Relaxed crystal structures

YCuP2 (P4/nmm), relaxed in PBE:
{"group": "P4/nmm", "origin": 2, "cell": {"a": 3.731, "c": 9.743}, "sites": [["Y", "2c", 0.25, 0.25, 0.2691], ["Cu", "2a", 0.75, 0.25, 0], ["P", "2b", 0.75, 0.25, 0.5], ["P", "2c", 0.25, 0.25, 0.8453]]}

ZrCuSiP (P4/nmm), relaxed in PBE:
{"group": "P4/nmm", "origin": 2, "cell": {"a": 3.593, "c": 9.503}, "sites": [["Zr", "2c", 0.25, 0.25, 0.2709], ["Cu", "2a", 0.75, 0.25, 0], ["Si", "2b", 0.75, 0.25, 0.5], ["P", "2c", 0.25, 0.25, 0.8279]]}

TiAl2Si (P4/nmm), relaxed in PBE:
{"group": "P4/nmm", "origin": 2, "cell": {"a": 3.803, "c": 8.314}, "sites": [["Ti", "2c", 0.25, 0.25, 0.2641], ["Al", "2a", 0.75, 0.25, 0], ["Si", "2b", 0.75, 0.25, 0.5], ["Al", "2c", 0.25, 0.25, 0.7555]]}

ScAl2Si (P4/nmm), relaxed in PBE:
{"group": "P4/nmm", "origin": 2, "cell": {"a": 3.93, "c": 8.712}, "sites": [["Sc", "2c", 0.25, 0.25, 0.2647], ["Al", "2a", 0.75, 0.25, 0], ["Si", "2b", 0.75, 0.25, 0.5], ["Al", "2c", 0.25, 0.25, 0.7643]]}

ScBeSi2 (P4/nmm), relaxed in PBE:
{"group": "P4/nmm", "origin": 2, "cell": {"a": 3.683, "c": 8.613}, "sites": [["Sc", "2c", 0.25, 0.25, 0.2499], ["Be", "2a", 0.75, 0.25, 0], ["Si", "2b", 0.75, 0.25, 0.5], ["Si", "2c", 0.25, 0.25, 0.8384]]}

ZrBeSi2 (P4/nmm), relaxed in PBE:
{"group": "P4/nmm", "origin": 2, "cell": {"a": 3.676, "c": 8.69}, "sites": [["Zr", "2c", 0.25, 0.25, 0.2543], ["Be", "2a", 0.75, 0.25, 0], ["Si", "2b", 0.75, 0.25, 0.5], ["Si", "2c", 0.25, 0.25, 0.8372]]}

FeCoBeSi (P4/nmm), relaxed in PBE:
{"group": "P4/nmm", "origin": 2, "cell": {"a": 3.796, "c": 5.374}, "sites": [["Fe", "2a", 0.75, 0.25, 0], ["Co", "2b", 0.75, 0.25, 0.5], ["Be", "2c", 0.25, 0.25, 0.2463], ["Si", "2c", 0.25, 0.25, 0.7548]]}

FeCoBeP (P4/nmm), relaxed in PBE:
{"group": "P4/nmm", "origin": 2, "cell": {"a": 3.754, "c": 5.269}, "sites": [["Fe", "2a", 0.75, 0.25, 0], ["Co", "2b", 0.75, 0.25, 0.5], ["Be", "2c", 0.25, 0.25, 0.2485], ["P", "2c", 0.25, 0.25, 0.7592]]}

VBeAl2 (P4/nmm), relaxed in PBE:
{"group": "P4/nmm", "origin": 2, "cell": {"a": 3.656, "c": 7.881}, "sites": [["V", "2c", 0.25, 0.25, 0.2625], ["Al", "2a", 0.75, 0.25, 0], ["Be", "2b", 0.75, 0.25, 0.5], ["Al", "2c", 0.25, 0.25, 0.7035]]}

VMnFeSi (P4/nmm), relaxed in PBE:
{"group": "P4/nmm", "origin": 2, "cell": {"a": 3.976, "c": 5.632}, "sites": [["Fe", "2a", 0.75, 0.25, 0], ["Mn", "2b", 0.75, 0.25, 0.5], ["V", "2c", 0.25, 0.25, 0.2577], ["Si", "2c", 0.25, 0.25, 0.7535]]}

FeNiBeSi (P4/nmm), relaxed in PBE:
{"group": "P4/nmm", "origin": 2, "cell": {"a": 3.856, "c": 5.317}, "sites": [["Fe", "2a", 0.75, 0.25, 0], ["Ni", "2b", 0.75, 0.25, 0.5], ["Be", "2c", 0.25, 0.25, 0.2356], ["Si", "2c", 0.25, 0.25, 0.7665]]}
